Relaxed surfaces of Fe2Pd5 (C2/c)

Miller indices refer to the conventional cell with roughly a = 12.3 Å, b = 4.7 Å, c = 7.1 Å, beta = 94.3°. A slab's termination, or an adsorbate's site, needn't be the most stable one. Unless it was free, the lattice is the bulk crystal's, which may come from another functional.

A (11-3) slab (20 Fe and 50 Pd atoms, net moment 83 μB), relaxed in r2SCAN:
70
Lattice="6.5591 0 0 1.0883 14.6553 0 0 0 22.9966" pbc="T T F"
Pd 1.785 5.749 7.141
Pd 3.761 3.921 7.154
Pd 6.655 7.894 7.156
Pd 4.783 10.023 7.155
Fe 5.159 1.722 7.296
Pd 1.408 14.46 7.276
Pd 2.665 1.256 7.407
Pd 0.708 3.162 7.439
Pd 3.98 7.37 7.401
Pd 7.323 11.706 7.423
Fe 3.296 12.166 7.353
Pd 5.374 13.725 7.402
Fe 5.856 5.412 7.593
Fe 2.322 9.477 7.648
Fe 3.504 5.508 9.22
Pd 6.735 9.647 9.2
Pd 5.034 11.737 9.218
Fe 0.585 1.366 9.321
Pd 5.278 3.497 9.323
Pd 1.938 7.582 9.25
Pd 3.177 13.856 9.258
Pd 4.521 0.808 9.536
Pd 2.653 2.905 9.532
Fe 4.082 9.173 9.464
Fe 7.121 13.309 9.451
Pd 0.94 4.979 9.591
Pd 5.625 7.003 9.587
Pd 2.366 11.242 9.572
Pd 2.288 0.91 11.322
Fe 1.835 9.279 11.298
Pd 6.898 11.486 11.344
Pd 5.056 13.422 11.345
Pd 0.371 2.951 11.402
Fe 5.456 5.169 11.404
Pd 3.601 7.352 11.416
Pd 6.224 0.264 11.581
Fe 4.368 2.447 11.593
Pd 2.894 4.665 11.594
Pd 0.977 6.706 11.675
Pd 5.857 8.849 11.652
Pd 4.014 10.785 11.652
Fe 2.519 12.991 11.698
Pd 4.199 0.613 13.409
Pd 2.326 2.637 13.406
Pd 1.987 11.029 13.425
Pd 0.612 4.71 13.464
Pd 5.303 6.808 13.461
Fe 3.791 8.962 13.546
Fe 6.831 13.098 13.533
Pd 1.328 0.033 13.746
Pd 4.546 4.119 13.673
Fe 2.68 6.25 13.675
Pd 1.176 8.415 13.739
Fe 6.321 2.107 13.777
Pd 5.878 10.534 13.779
Pd 4.177 12.624 13.797
Fe 2.032 12.794 15.349
Fe 3.968 2.203 15.404
Pd 5.845 0.245 15.596
Pd 2.557 4.453 15.558
Pd 0.6 6.359 15.59
Pd 5.538 8.546 15.595
Fe 1.058 10.104 15.643
Pd 3.59 10.565 15.573
Fe 4.665 5.894 15.7
Pd 2.946 7.81 15.721
Pd 6.063 3.694 15.842
Pd 6.13 12.248 15.842
Pd 4.258 14.377 15.84
Pd 1.481 1.867 15.856

A (51-1) slab (20 Fe and 50 Pd atoms, net moment 83.8 μB), relaxed in r2SCAN:
70
Lattice="8.4779 0 0 -1.6971 11.2546 0 0 0 23.2598" pbc="T T F"
Pd -0.37 4.443 7.228
Pd 3.77 1.052 7.263
Pd 5.892 2.698 7.29
Pd 4.25 7.86 7.345
Fe 6.341 9.24 7.374
Pd -0.089 10.74 7.366
Pd -0.109 1.637 7.496
Pd 2.111 3.233 7.524
Pd 4.249 5.015 7.522
Fe 1.804 5.841 7.468
Pd 0.146 7.978 7.483
Pd 4.549 11.03 7.606
Fe 2.23 9.702 7.701
Fe 6.454 6.388 7.751
Pd 2.23 7.68 9.215
Fe 2.025 1.287 9.258
Pd 6.303 4.402 9.36
Pd -0.006 6.012 9.36
Pd 6.665 10.999 9.44
Fe 6.588 1.689 9.502
Pd 4.179 2.753 9.484
Fe 4.389 9.238 9.51
Pd 4.401 0.056 9.64
Pd 6.793 8.218 9.593
Fe 0.541 9.642 9.647
Pd 0.298 3.133 9.749
Pd 2.458 4.882 9.689
Pd 4.653 6.528 9.725
Fe 4.564 4.533 11.404
Pd 0.389 7.664 11.438
Pd 2.569 9.264 11.416
Pd 4.776 11.027 11.38
Pd 2.539 0.208 11.617
Fe 0.185 1.271 11.603
Pd 2.421 2.964 11.554
Pd 6.76 5.983 11.643
Pd 6.877 3.227 11.706
Fe 0.635 4.92 11.657
Pd 5.032 8.182 11.844
Pd -1.266 9.782 11.822
Fe 4.734 1.658 11.855
Pd 2.826 6.419 11.879
Pd 0.522 3.058 13.511
Pd 2.948 10.918 13.535
Pd 6.84 1.309 13.57
Pd 4.897 6.135 13.62
Fe 7.06 7.804 13.613
Fe 3.212 8.207 13.75
Pd 0.808 9.228 13.666
Pd 5.119 3.438 13.776
Fe 2.71 4.502 13.758
Pd 0.936 6.447 13.82
Pd 0.826 0.179 13.9
Pd 2.995 1.789 13.899
Fe 7.273 4.904 14.001
Pd 5.371 9.765 14.045
Fe 1.147 11.058 15.509
Fe 5.371 7.744 15.559
Pd 5.049 1.176 15.738
Pd 7.187 2.958 15.736
Pd 3.052 6.415 15.654
Fe 7.494 0.35 15.792
Pd 0.929 4.554 15.764
Pd -1.022 9.467 15.777
Pd -0.788 6.706 15.894
Fe 1.26 8.205 15.886
Pd 3.351 9.586 15.915
Pd 1.19 1.748 16.032
Pd 3.406 3.493 15.969
Pd 5.528 5.139 15.997

A (31-2) slab (20 Fe and 50 Pd atoms, net moment 83 μB), relaxed in r2SCAN:
70
Lattice="9.2918 0 0 -1.9308 9.083 0 0 0 24.8602" pbc="T T F"
Pd 3.706 0.999 7.318
Pd 0.302 4.833 7.288
Pd 5.244 6.074 7.327
Pd 1.073 7.433 7.31
Pd -0.297 2.097 7.373
Fe 4.648 3.468 7.528
Fe 6.035 8.633 7.517
Pd 7.804 6.894 7.935
Pd 6.334 1.582 8.014
Pd 7.066 4.178 7.963
Pd 2.173 3.145 8.074
Fe 2.811 5.62 8.119
Pd 3.62 8.11 8.081
Fe 1.359 0.316 8.193
Fe -0.166 3.5 9.522
Pd 8.379 0.818 9.645
Fe 5.742 7.313 9.612
Pd 4.173 2.161 9.694
Pd 4.796 4.809 9.657
Pd 0.792 5.95 9.695
Pd 1.433 8.669 9.692
Fe 5.903 0.345 10.402
Pd 1.536 1.695 10.385
Pd 7.439 5.433 10.397
Pd -1.086 8.001 10.395
Pd 6.807 2.834 10.514
Fe 2.478 4.12 10.546
Pd 3.281 6.91 10.537
Pd 0.219 4.551 11.941
Fe 0.985 7.287 11.91
Pd 5.963 8.629 11.97
Pd 3.91 0.68 12.087
Fe 8.84 2.011 12.084
Pd 4.539 3.416 12.054
Pd 5.334 6.013 12.083
Pd 1.247 0.164 12.777
Pd 2.042 2.761 12.806
Fe 7.033 4.166 12.777
Pd 2.671 5.496 12.774
Pd 6.362 1.626 12.919
Pd -1.313 6.631 12.891
Fe 3.665 7.973 12.95
Fe 4.103 2.056 14.314
Pd -0.226 3.343 14.346
Pd 1.369 8.35 14.323
Pd 8.434 0.744 14.463
Pd 5.045 4.482 14.476
Fe 0.678 5.831 14.459
Pd 5.736 7.258 14.465
Pd 5.788 0.226 15.165
Pd 1.785 1.367 15.203
Pd 2.408 4.016 15.167
Pd 7.494 5.358 15.215
Pd 3.217 6.59 15.168
Fe -1.092 7.946 15.248
Fe 6.747 2.677 15.338
Fe 3.77 0.556 16.741
Fe 5.222 5.861 16.667
Pd 4.408 3.031 16.787
Pd 0.247 4.594 16.846
Pd 1.03 7.15 16.779
Pd 8.807 1.998 16.897
Pd 6.138 8.366 16.925
Fe 1.933 2.708 17.332
Fe -1.385 6.626 17.344
Pd 1.337 0.102 17.533
Pd 6.878 4.08 17.487
Pd 2.874 5.177 17.542
Pd 6.279 1.344 17.572
Pd 3.577 7.826 17.55

A (201) slab (12 Fe and 30 Pd atoms, net moment 49.9 μB), relaxed in r2SCAN:
42
Lattice="4.648 0 0 -2.324 9.7388 0 0 0 25.7124" pbc="T T F"
Pd 0.738 2.689 7.265
Pd 3.045 4.126 7.288
Pd 0.72 5.509 7.3
Pd -1.516 9.685 7.261
Pd -1.565 6.945 7.376
Fe 3.059 1.427 7.472
Fe 0.702 8.238 7.453
Fe -0.867 5.448 9.417
Pd 1.466 9.645 9.432
Pd 1.487 1.341 9.527
Pd 3.819 2.76 9.534
Pd 1.374 6.886 9.536
Fe -0.86 8.371 9.451
Pd 1.455 4.192 9.685
Pd -1.468 6.859 11.577
Fe 0.871 2.67 11.695
Pd 3.296 4.155 11.75
Pd -1.522 9.678 11.732
Fe 0.858 5.614 11.81
Pd 0.792 8.314 11.754
Pd 3.177 1.426 11.888
Pd 1.471 4.093 13.825
Fe 1.466 9.644 13.902
Pd 1.352 1.363 13.963
Fe 3.777 2.848 14.018
Pd -0.802 5.579 13.981
Pd 1.532 6.943 13.958
Pd -0.856 8.399 14.136
Pd 3.193 1.326 16.027
Pd 0.829 2.759 16.178
Pd 3.161 4.177 16.185
Pd 0.95 8.371 16.177
Fe 0.867 0.071 16.295
Pd 0.858 5.612 16.281
Fe -1.464 6.887 16.261
Fe 1.589 4.091 18.241
Fe 1.622 7.019 18.259
Pd -0.759 8.313 18.337
Pd 3.928 0.01 18.413
Pd 1.603 1.393 18.425
Pd 3.91 2.83 18.447
Pd -0.808 5.572 18.452

A (221) slab (20 Fe and 50 Pd atoms, net moment 83.6 μB), relaxed in r2SCAN:
70
Lattice="6.5591 0 0 0.5867 14.9111 0 0 0 23.2307" pbc="T T F"
Pd 6.203 1.441 7.321
Pd 4.196 3.495 7.253
Pd 3.616 12.022 7.31
Pd 1.899 14.159 7.306
Pd 5.444 9.874 7.356
Fe 2.708 5.65 7.499
Fe 0.643 7.916 7.533
Pd 5.204 6.05 7.602
Pd 3.222 8.128 7.641
Pd 4.591 14.602 7.553
Pd 6.419 12.445 7.732
Fe 2.202 1.648 7.819
Pd 1.512 10.301 7.773
Fe 6.709 3.859 7.877
Pd 2.374 3.796 9.223
Pd 0.755 6.002 9.222
Fe 6.62 14.551 9.232
Pd 4.293 1.717 9.317
Fe 2.038 12.397 9.334
Pd 5.551 8.157 9.431
Pd 3.676 10.278 9.397
Fe 1.63 8.513 9.738
Fe 6.276 10.671 9.698
Pd 4.649 12.828 9.7
Pd 3.388 6.431 9.766
Pd 2.681 14.884 9.756
Pd 0.339 2.071 9.926
Pd 5.245 4.288 9.88
Pd 1.801 10.615 11.331
Pd 6.83 12.828 11.265
Pd 2.621 2.106 11.421
Fe 0.887 4.219 11.382
Fe 5.463 6.428 11.353
Pd 4.561 0.032 11.453
Pd 3.69 8.541 11.461
Fe 5.141 2.545 11.849
Pd 3.408 4.657 11.81
Pd 1.468 6.732 11.778
Pd 2.926 13.134 11.77
Fe 0.566 0.336 11.878
Pd 4.815 11.06 11.899
Pd 6.344 8.846 11.966
Pd 5.69 4.692 13.305
Pd 0.784 2.475 13.351
Pd 2.641 0.332 13.465
Pd 3.934 6.791 13.474
Pd 1.967 8.847 13.531
Fe 6.899 11.004 13.532
Fe 4.985 13.162 13.492
Pd 2.94 11.396 13.834
Pd 1.065 13.518 13.8
Pd 1.736 5.046 13.913
Fe 4.578 9.277 13.897
Pd 5.274 0.761 14.009
Pd 3.655 2.968 14.007
Fe 6.554 7.124 13.999
Fe 5.879 2.905 15.354
Fe 3.827 5.115 15.411
Pd 6.755 9.229 15.498
Pd 5.104 11.374 15.458
Pd 0.825 0.714 15.629
Pd 3.394 13.547 15.589
Fe 3.321 1.114 15.732
Pd 2.024 7.073 15.677
Fe 5.972 13.759 15.698
Pd 6.385 5.323 15.909
Pd 4.717 7.515 15.925
Pd 3 9.653 15.921
Pd 1.171 11.801 15.875
Pd 1.833 3.268 15.977

A (010) slab (20 Fe and 50 Pd atoms, net moment 84.1 μB), relaxed in r2SCAN:
70
Lattice="7.0902 0 0 0.9808 12.2278 0 0 0 24.311" pbc="T T F"
Pd 5.025 2.631 7.164
Pd 6.591 9.597 7.164
Pd 7.133 4.576 7.283
Pd 4.483 7.652 7.283
Fe 2.926 0.951 7.415
Fe 1.6 11.277 7.415
Pd 2.263 6.114 7.468
Pd 5.318 0 7.813
Pd 0.451 1.624 7.764
Pd 2.541 3.467 7.761
Pd 1.985 8.761 7.761
Pd 4.075 10.604 7.764
Fe 4.72 5.111 7.874
Fe 6.896 7.117 7.874
Pd 6.092 3.477 9.487
Pd 5.524 8.75 9.487
Pd 3.969 1.624 9.584
Fe 1.131 5.141 9.577
Fe 3.394 7.086 9.577
Pd 7.647 10.604 9.584
Pd 1.773 0 9.653
Fe 6.435 0.97 10.082
Pd 3.57 4.515 10.122
Pd 5.808 6.114 10.059
Pd 0.956 7.713 10.122
Fe 5.181 11.257 10.082
Pd 1.466 2.644 10.151
Pd 3.06 9.584 10.151
Pd 5.035 2.644 11.818
Pd 6.581 9.584 11.818
Fe 2.895 0.972 11.887
Pd 7.146 4.526 11.877
Pd 4.47 7.702 11.877
Fe 1.631 11.256 11.887
Pd 2.263 6.114 11.984
Pd 5.318 0 12.327
Pd 0.435 1.588 12.434
Fe 4.686 5.142 12.424
Fe 6.93 7.086 12.424
Pd 4.091 10.639 12.434
Pd 2.546 3.47 12.493
Pd 1.98 8.758 12.493
Pd 4.01 1.599 14.189
Pd 6.115 3.47 14.16
Fe 1.145 5.144 14.229
Fe 3.381 7.084 14.229
Pd 5.501 8.758 14.16
Pd 7.606 10.629 14.189
Pd 1.773 0 14.252
Fe 6.449 0.972 14.734
Pd 3.612 4.49 14.727
Pd 5.808 6.114 14.658
Pd 0.914 7.738 14.727
Fe 5.167 11.255 14.734
Pd 1.488 2.636 14.824
Pd 3.037 9.591 14.824
Fe 2.861 1.003 16.437
Fe 1.665 11.225 16.437
Pd 7.13 4.49 16.547
Pd 2.263 6.114 16.498
Pd 4.486 7.737 16.547
Pd 5.04 2.647 16.55
Pd 6.576 9.581 16.55
Pd 5.318 0 16.843
Fe 4.654 5.163 16.896
Fe 6.962 7.065 16.896
Pd 0.448 1.538 17.028
Pd 4.078 10.69 17.028
Pd 2.555 3.483 17.147
Pd 1.971 8.745 17.147

A (312) slab (20 Fe and 50 Pd atoms, net moment 83.4 μB), relaxed in r2SCAN:
70
Lattice="9.286 0 0 -2.6809 9.6467 0 0 0 25.4608" pbc="T T F"
Pd -0.789 6.706 7.291
Pd -2.302 9.113 7.454
Pd 1.905 8.137 7.653
Fe 8.43 1.734 7.927
Pd 3.753 1.069 8.049
Pd 2.468 3.659 8.135
Fe 7.066 4.492 8.254
Pd 5.861 6.819 8.323
Pd 4.434 9.288 8.515
Fe 1.189 5.922 8.633
Pd 6.079 2.2 8.778
Fe -0.229 8.606 8.846
Pd 1.331 1.368 9.093
Pd -0.041 3.783 9.263
Pd 4.759 4.559 9.329
Pd 3.436 6.979 9.53
Pd -1.312 6.224 9.874
Fe 2.276 9.439 9.929
Fe 3.538 2.426 10.177
Pd 6.822 8.667 10.225
Pd 8.17 1.496 10.393
Pd 2.295 4.759 10.604
Fe 6.924 3.876 10.665
Pd 1.021 7.297 10.811
Fe 5.542 6.436 10.979
Pd 2.584 0.117 11.162
Pd 4.37 8.847 11.342
Pd 5.641 1.699 11.539
Pd 1.298 2.461 11.638
Pd -0.09 4.934 11.871
Pd 4.429 4.069 12.074
Fe -1.242 7.397 12.205
Fe 0.031 0.297 12.436
Pd 3.354 6.526 12.484
Pd 2.052 9.06 12.669
Pd 8.043 2.677 12.792
Fe 3.459 1.793 13.024
Pd 6.74 5.21 12.977
Fe 2.051 4.339 13.256
Pd 5.666 7.667 13.387
Pd 0.899 6.802 13.59
Pd -0.489 9.275 13.822
Pd 7.134 0.391 13.922
Pd 5.725 2.889 14.119
Pd 0.906 1.973 14.299
Fe 4.553 5.3 14.482
Pd -0.212 4.439 14.649
Fe 3.171 7.861 14.796
Pd -1.486 6.977 14.857
Pd 4.606 0.594 15.068
Pd 3.273 3.069 15.236
Fe 6.557 9.31 15.283
Fe 7.819 2.297 15.532
Pd 2.121 5.512 15.587
Pd 6.659 4.757 15.931
Pd 5.336 7.178 16.131
Pd 0.85 7.953 16.197
Pd 2.159 0.722 16.368
Fe 1.038 3.13 16.614
Pd 4.016 9.536 16.682
Fe -0.38 5.814 16.828
Pd 5.66 2.448 16.946
Pd 4.233 4.917 17.138
Fe 3.029 7.245 17.207
Pd -1.659 8.077 17.326
Pd -0.263 1.021 17.412
Fe 4.346 0.356 17.534
Pd 8.189 3.6 17.808
Pd 3.111 2.623 18.007
Pd 1.598 5.03 18.17

A (110) slab (12 Fe and 30 Pd atoms, net moment 50.3 μB), relaxed in r2SCAN:
42
Lattice="6.5591 0 0 -0.5301 7.0703 0 0 0 26.8456" pbc="T T F"
Pd 5.509 3.977 7.329
Pd 4.444 1.246 7.467
Pd 0.468 1.838 7.841
Fe 5.617 6.464 8.134
Pd 1.61 6.82 8.262
Fe 0.987 4.337 8.721
Pd 3.497 4.878 8.791
Pd 2.666 2.331 9.235
Fe 5.202 2.729 9.519
Pd 4.493 0.257 9.951
Fe 0.551 0.666 10.154
Pd 5.673 5.213 10.39
Pd 1.76 5.755 10.742
Pd 0.755 3.138 11.029
Pd 3.65 3.76 11.457
Pd 2.614 1.189 11.746
Pd 5.256 1.685 12.161
Fe 3.839 6.227 12.281
Pd -0.141 6.668 12.605
Fe 5.811 4.152 12.973
Pd 1.806 4.68 13.212
Pd 0.929 2.143 13.633
Fe 3.483 2.671 13.873
Pd 2.876 0.155 14.24
Fe 5.455 0.597 14.565
Pd 4.038 5.138 14.684
Pd 0.121 5.635 15.1
Pd 5.644 3.063 15.389
Pd 1.98 3.685 15.816
Pd 0.975 1.069 16.104
Pd 3.621 1.611 16.456
Fe 2.184 6.157 16.691
Pd 4.801 6.567 16.895
Fe 4.092 4.094 17.326
Pd 0.069 4.493 17.61
Pd 5.798 1.945 18.055
Fe 1.748 2.486 18.124
Pd 1.125 0.004 18.584
Fe 3.678 0.359 18.712
Pd 2.268 4.985 19.005
Pd 4.85 5.577 19.378
Pd 3.786 2.847 19.517

A (11-2) slab (16 Fe and 40 Pd atoms, net moment 67.1 μB), relaxed in r2SCAN:
56
Lattice="6.5591 0 0 2.7352 11.0483 0 0 0 25.0842" pbc="T T F"
Pd 4.526 0.91 7.378
Fe 0.426 1.514 7.357
Pd 2.595 2.847 7.674
Pd 5.176 3.609 7.67
Fe 3.464 5.494 8.037
Pd 7.541 4.944 8.061
Pd 2.06 7.634 8.308
Pd 5.614 6.825 8.42
Pd 6.674 9.453 8.545
Pd 2.221 0.461 8.922
Fe 4.202 8.993 8.969
Pd 8.933 10.879 9.173
Fe 4.35 2 9.599
Pd 6.929 2.577 9.551
Fe 5.477 4.732 9.959
Pd 2.868 4.131 10.067
Pd 3.63 6.808 10.348
Pd 7.56 6.154 10.451
Fe 8.389 8.764 10.631
Pd 5.865 8.224 10.843
Pd 6.906 10.89 11.004
Pd 3.987 10.176 11.251
Pd 2.335 1.765 11.408
Fe 6.329 1.254 11.687
Pd 7.198 3.857 11.875
Pd 4.575 3.22 11.971
Pd 5.295 5.882 12.287
Fe 2.72 5.332 12.379
Fe 3.81 8.031 12.705
Pd 7.795 7.481 12.797
Pd 8.515 10.144 13.113
Pd 5.892 9.507 13.21
Fe 4.025 1.061 13.397
Pd 1.46 0.55 13.676
Pd 2.544 3.187 13.833
Pd 6.184 2.474 14.08
Pd 7.224 5.139 14.241
Fe 4.7 4.6 14.454
Pd 5.529 7.209 14.633
Pd 2.9 6.555 14.737
Pd 3.662 9.233 15.017
Fe 7.612 8.632 15.125
Fe 6.004 0.315 15.486
Pd 6.161 10.786 15.534
Pd 4.157 2.484 15.912
Fe 2.329 4.37 16.115
Pd 1.574 1.854 16.163
Pd 6.416 3.91 16.539
Pd 7.476 6.539 16.664
Pd 4.471 5.729 16.776
Fe 3.067 7.869 17.047
Pd 5.549 8.419 17.023
Pd 7.914 9.754 17.414
Pd 3.935 10.517 17.41
Fe 3.369 0.801 17.727
Pd 5.828 1.405 17.706

A (311) slab (16 Fe and 40 Pd atoms, net moment 67.8 μB), relaxed in r2SCAN:
56
Lattice="8.4779 0 0 -3.4123 8.6363 0 0 0 25.1191" pbc="T T F"
Fe 5.985 3.548 7.373
Pd 4.363 1.495 7.469
Fe 1.381 3.938 7.748
Pd -0.395 2.042 7.826
Pd -0.953 8.037 8.078
Pd 5.468 6.27 8.341
Pd 3.039 8.422 8.335
Pd 3.801 4.071 8.517
Pd 1.2 6.41 8.509
Pd -0.801 4.558 8.872
Pd 2.092 1.874 8.953
Fe -3.157 8.626 9.393
Pd 5.922 2.31 9.479
Fe 4.197 0.305 9.729
Fe 3.428 6.347 9.842
Pd 1.685 4.323 10.197
Fe -1.12 6.716 10.226
Pd 5.525 4.742 10.6
Pd -0.093 2.197 10.727
Pd 6.488 0.256 11.071
Pd 3.776 2.554 11.118
Pd 2.021 0.507 11.29
Pd 1.259 6.879 11.257
Pd 5.173 7.226 11.635
Pd -0.498 4.677 11.748
Fe 6.156 2.716 12.147
Pd 3.353 5.109 12.176
Fe 1.588 3.067 12.493
Fe 4.329 0.479 12.626
Pd -0.848 7.073 12.943
Fe -0.239 0.829 12.972
Pd 3.002 7.504 13.371
Pd 5.81 4.956 13.485
Pd 3.895 3.038 13.829
Pd 1.245 5.303 13.863
Pd 2.141 0.991 14.001
Pd -0.571 3.29 14.049
Pd 6.01 1.349 14.392
Pd 5.457 7.439 14.519
Fe 3.625 5.465 14.893
Pd 0.819 7.858 14.922
Fe -0.923 5.834 15.277
Fe 1.72 3.24 15.391
Pd -0.005 1.235 15.64
Fe 5.662 3.555 15.727
Pd 3.825 1.671 16.167
Pd 3.305 7.624 16.247
Pd 1.305 5.772 16.61
Pd -1.297 8.11 16.602
Pd -0.535 3.76 16.784
Pd 5.515 5.911 16.778
Pd 3.458 4.145 17.041
Pd 6.312 1.503 17.293
Fe 1.124 8.244 17.371
Pd 1.554 2.05 17.65
Fe 4.998 8.634 17.746

A (310) slab (16 Fe and 40 Pd atoms, net moment 67.6 μB), relaxed in r2SCAN:
56
Lattice="7.0902 0 0 0.4904 9.273 0 0 0 26.2265" pbc="T T F"
Pd 0.616 5.938 7.366
Fe 5.312 6.793 7.44
Pd 1.971 3.449 7.607
Pd 6.446 9.105 7.893
Pd 4.484 2.128 8.007
Pd 3.148 5.785 8.335
Fe 1.647 8.049 8.395
Pd 5.568 4.526 8.524
Fe 6.959 2.306 8.751
Pd 2.185 1.278 9.12
Pd 4.097 8.218 9.101
Pd 6.591 6.938 9.558
Fe 3.382 3.613 9.84
Pd 0.941 4.455 9.841
Fe 4.728 0.995 10.227
Pd 0.056 0.158 10.304
Pd 2.011 6.901 10.599
Pd 5.824 3.308 10.928
Pd 4.486 5.706 10.94
Fe 1.166 2.312 11.348
Pd 3.056 9.232 11.485
Pd 5.488 8.116 11.684
Fe 6.931 5.755 11.825
Pd 3.606 2.355 12.182
Pd 2.271 4.767 12.222
Pd 6.096 1.16 12.569
Pd 0.922 7.932 12.876
Fe 3.372 7.069 12.956
Fe 4.698 4.487 13.27
Pd 7.149 3.625 13.351
Pd 1.485 1.124 13.658
Pd 5.799 6.789 14.004
Pd 4.465 9.202 14.045
Fe 1.14 5.802 14.402
Pd 2.583 3.441 14.543
Pd 5.015 2.324 14.742
Fe 6.905 9.245 14.878
Pd 3.585 5.851 15.287
Pd 2.247 8.249 15.299
Pd 6.06 4.656 15.627
Pd 0.435 2.126 15.923
Fe 2.852 1.289 16
Pd 7.13 7.101 16.385
Fe 4.689 7.944 16.386
Pd 1.48 4.619 16.668
Pd 5.396 1.006 17.106
Pd 3.974 3.339 17.125
Fe 1.112 9.251 17.476
Pd 2.503 7.031 17.703
Fe 6.424 3.507 17.831
Pd 4.922 5.772 17.891
Pd 3.096 0.155 18.22
Pd 1.625 2.451 18.333
Pd 6.1 8.107 18.62
Fe 2.759 4.764 18.786
Pd 0.365 5.619 18.86

A (22-1) slab (20 Fe and 50 Pd atoms, net moment 84.5 μB), relaxed in r2SCAN:
70
Lattice="6.5591 0 0 -2.7071 14.675 0 0 0 24.5386" pbc="T T F"
Pd 2.158 8.376 7.278
Pd 4.645 9.375 7.52
Pd 1.352 12.367 7.523
Fe -1.125 11.824 7.701
Pd 4.607 0.443 7.82
Pd 0.783 3.627 8.044
Fe 0.495 1.052 8.112
Pd 3.74 4.389 8.278
Fe 3.837 6.902 8.384
Pd -0.235 7.387 8.446
Pd 0.455 10.043 8.605
Fe 2.952 10.694 8.75
Pd 3.568 13.256 8.812
Pd -0.415 13.956 8.868
Pd 2.674 1.946 9.115
Pd 5.265 2.539 9.485
Pd 1.791 5.765 9.5
Fe -0.729 5.139 9.551
Pd 2.349 8.444 9.909
Fe -1.629 8.936 10.057
Pd -1.406 11.496 10.13
Fe 4.378 0.134 10.291
Pd 1.479 12.224 10.28
Pd 0.411 0.657 10.542
Pd 0.98 3.409 10.718
Fe 3.49 3.998 10.811
Pd 4.027 6.562 10.932
Pd 0.1 7.168 11.124
Pd 0.453 9.846 11.353
Pd 3.079 10.45 11.62
Fe 3.629 13.029 11.619
Pd -0.371 13.617 11.649
Pd 2.892 1.676 11.862
Fe 5.462 2.193 12.089
Pd 5.668 4.77 12.163
Pd 1.979 5.488 12.375
Fe 2.186 8.065 12.45
Pd 4.755 8.583 12.676
Pd -1.248 11.316 12.89
Fe 1.311 11.905 12.92
Pd 1.861 14.483 12.918
Pd 0.635 0.412 13.186
Pd 0.988 3.09 13.415
Pd 3.62 3.697 13.607
Fe 4.158 6.26 13.727
Pd 0.108 6.85 13.821
Pd 0.678 9.602 13.997
Fe 3.269 10.125 14.248
Pd 3.461 12.71 14.259
Pd -0.213 13.438 14.409
Fe 2.717 1.322 14.482
Pd 5.298 1.814 14.629
Pd -0.703 4.494 15.038
Fe 1.818 5.119 14.988
Pd 2.382 7.72 15.054
Pd 4.973 8.312 15.424
Pd -1.204 10.978 15.671
Pd 1.373 11.677 15.727
Fe 1.989 14.24 15.788
Pd 0.633 0.215 15.933
Pd 1.323 2.871 16.092
Fe 3.811 3.357 16.155
Pd 3.907 5.87 16.261
Fe 0.593 9.206 16.426
Pd 0.305 6.632 16.495
Pd 3.04 9.815 16.719
Fe -0.494 13.109 16.838
Pd 3.003 0.883 17.019
Pd 3.588 12.566 17.016
Pd 5.49 1.882 17.261
